Relaxed structures: Fm-3m Al(100) on P4/nmm BaHfN2(001)

9 cells of Al(100) on 4 of BaHfN2(001), with [01-1] along [100]; the film is strained by −2.3% and −2.3% in the plane and +2.7% along its normal. The learned potential PET-MAD placed the film on the substrate, for up to three pairs of terminations. DFT then relaxed up to 6 Å on each side of the interface, with the rest of the substrate held and the rest of the film rigid, and the same atoms of each slab alone.

The interface (Al54Ba24Hf24N48), relaxed in r2SCAN+rVV10:
150
Lattice="8.2456 0 0 0 8.2456 0 0 0 50.4" pbc="T T F"
Ba 0.004 2.057 7.045
Ba 4.127 2.057 7.045
Ba 0.004 6.18 7.045
Ba 4.127 6.18 7.045
N 2.055 4.116 7.394
N 6.177 4.116 7.394
N 2.055 8.239 7.394
N 6.177 8.239 7.394
Hf 2.061 4.12 9.357
Hf 6.183 4.12 9.357
Hf 2.061 8.243 9.357
Hf 6.183 8.243 9.357
N 2.062 2.059 10.08
N 6.185 2.059 10.08
N 0 4.122 10.078
N 4.123 4.122 10.078
N 2.062 6.182 10.08
N 6.185 6.182 10.08
N 0 8.244 10.078
N 4.123 8.244 10.078
Hf 0.001 2.061 10.789
Hf 4.124 2.061 10.789
Hf 0.001 6.183 10.789
Hf 4.124 6.183 10.789
N 0 2.061 12.768
N 4.123 2.061 12.768
N 0 6.184 12.768
N 4.123 6.184 12.768
Ba 2.061 0 12.986
Ba 6.184 0 12.986
Ba 2.061 4.123 12.986
Ba 6.184 4.123 12.986
Ba 0 2.061 15.517
Ba 4.123 2.061 15.517
Ba 0 6.184 15.517
Ba 4.123 6.184 15.517
N 2.061 0 15.735
N 6.184 0 15.735
N 2.061 4.123 15.735
N 6.184 4.123 15.735
Hf 2.061 0 17.715
Hf 6.184 0 17.715
Hf 2.061 4.123 17.715
Hf 6.184 4.123 17.715
N 0 0 18.429
N 4.123 0 18.429
N 2.061 2.061 18.429
N 6.184 2.061 18.429
N 0 4.123 18.429
N 4.123 4.123 18.429
N 2.061 6.184 18.429
N 6.184 6.184 18.429
Hf 0 2.061 19.144
Hf 4.123 2.061 19.144
Hf 0 6.184 19.144
Hf 4.123 6.184 19.144
N 0 2.061 21.124
N 4.123 2.061 21.124
N 0 6.184 21.124
N 4.123 6.184 21.124
Ba 2.061 0 21.341
Ba 6.184 0 21.341
Ba 2.061 4.123 21.341
Ba 6.184 4.123 21.341
Ba 0 2.061 23.873
Ba 4.123 2.061 23.873
Ba 0 6.184 23.873
Ba 4.123 6.184 23.873
N 2.061 0 24.091
N 6.184 0 24.091
N 2.061 4.123 24.091
N 6.184 4.123 24.091
Hf 2.072 0.011 26.066
Hf 6.175 0.011 26.067
Hf 2.072 4.114 26.067
Hf 6.175 4.114 26.067
N 0.001 0.01 26.731
N 0.001 4.115 26.732
N 2.071 6.186 26.73
N 6.176 6.186 26.733
N 4.124 0.034 26.811
N 2.095 2.063 26.811
N 6.152 2.063 26.815
N 4.124 4.091 26.816
Hf 0.002 6.187 27.41
Hf 0.002 2.062 27.485
Hf 4.122 6.187 27.485
Hf 4.123 2.062 27.571
N 0.009 2.072 29.424
N 0.003 6.186 29.36
N 4.129 6.196 29.424
N 4.126 2.065 29.631
Ba 1.946 4.226 29.812
Ba 6.298 4.225 29.795
Ba 1.946 8.137 29.826
Ba 6.28 8.121 29.812
Al 4.14 2.077 31.447
Al 6.459 2.142 33.026
Al 4.206 4.397 33.027
Al 1.872 2.145 33.073
Al 4.209 8.054 33.073
Al 1.469 4.903 33.211
Al 6.956 4.891 33.191
Al 1.462 7.643 33.233
Al 6.967 7.65 33.211
Al 0.085 0.822 35.111
Al 0.084 3.472 35.098
Al 2.886 6.267 35.111
Al 5.536 6.266 35.098
Al 2.854 0.79 35.238
Al 5.569 0.788 35.232
Al 2.853 3.505 35.232
Al 5.569 3.505 35.225
Al 0.083 6.265 35.173
Al 1.453 2.147 37.15
Al 6.967 2.147 37.147
Al 1.464 4.89 37.116
Al 4.212 4.903 37.147
Al 6.954 4.89 37.117
Al 1.464 7.645 37.115
Al 4.211 7.635 37.15
Al 6.954 7.646 37.116
Al 4.212 2.147 37.18
Al 0.088 0.772 39.125
Al 2.836 0.772 39.125
Al 5.585 0.772 39.125
Al 0.088 3.521 39.125
Al 2.836 3.521 39.125
Al 5.585 3.521 39.125
Al 0.088 6.269 39.125
Al 2.836 6.269 39.125
Al 5.585 6.269 39.125
Al 1.46 2.145 41.18
Al 4.208 2.145 41.18
Al 6.957 2.145 41.18
Al 1.46 4.894 41.18
Al 4.208 4.894 41.18
Al 6.957 4.894 41.18
Al 1.46 7.642 41.18
Al 4.208 7.642 41.18
Al 6.957 7.642 41.18
Al 0.086 0.77 43.243
Al 2.835 0.77 43.243
Al 5.583 0.77 43.243
Al 0.086 3.518 43.243
Al 2.835 3.518 43.243
Al 5.583 3.518 43.243
Al 0.086 6.267 43.243
Al 2.835 6.267 43.243
Al 5.583 6.267 43.243

The strained slab of Fm-3m Al(100) alone (Al54), relaxed in r2SCAN+rVV10:
54
Lattice="8.2456 0 0 0 8.2456 0 0 0 24" pbc="T T F"
Al 1.467 2.147 7.072
Al 4.216 2.147 7.072
Al 6.965 2.147 7.072
Al 1.467 4.895 7.072
Al 4.215 4.896 7.072
Al 6.964 4.896 7.072
Al 1.467 7.644 7.072
Al 4.215 7.644 7.072
Al 6.964 7.644 7.072
Al 0.093 0.773 9.082
Al 2.841 0.773 9.082
Al 5.59 0.773 9.082
Al 0.093 3.522 9.082
Al 2.841 3.522 9.082
Al 5.59 3.522 9.082
Al 0.093 6.27 9.082
Al 2.841 6.27 9.082
Al 5.59 6.27 9.082
Al 1.467 2.147 11.018
Al 4.215 2.147 11.018
Al 6.964 2.147 11.018
Al 1.467 4.896 11.018
Al 4.216 4.896 11.018
Al 6.964 4.896 11.018
Al 1.467 7.644 11.018
Al 4.216 7.644 11.018
Al 6.964 7.644 11.018
Al 0.093 0.773 13.023
Al 2.841 0.773 13.023
Al 5.59 0.773 13.023
Al 0.093 3.522 13.023
Al 2.841 3.522 13.023
Al 5.59 3.522 13.023
Al 0.093 6.27 13.023
Al 2.841 6.27 13.023
Al 5.59 6.27 13.023
Al 1.465 2.146 15.078
Al 4.213 2.146 15.078
Al 6.962 2.146 15.078
Al 1.465 4.895 15.078
Al 4.213 4.895 15.078
Al 6.962 4.895 15.078
Al 1.465 7.643 15.078
Al 4.213 7.643 15.078
Al 6.962 7.643 15.078
Al 0.091 0.771 17.141
Al 2.84 0.771 17.141
Al 5.588 0.771 17.141
Al 0.091 3.519 17.141
Al 2.84 3.519 17.141
Al 5.588 3.519 17.141
Al 0.091 6.268 17.141
Al 2.84 6.268 17.141
Al 5.588 6.268 17.141
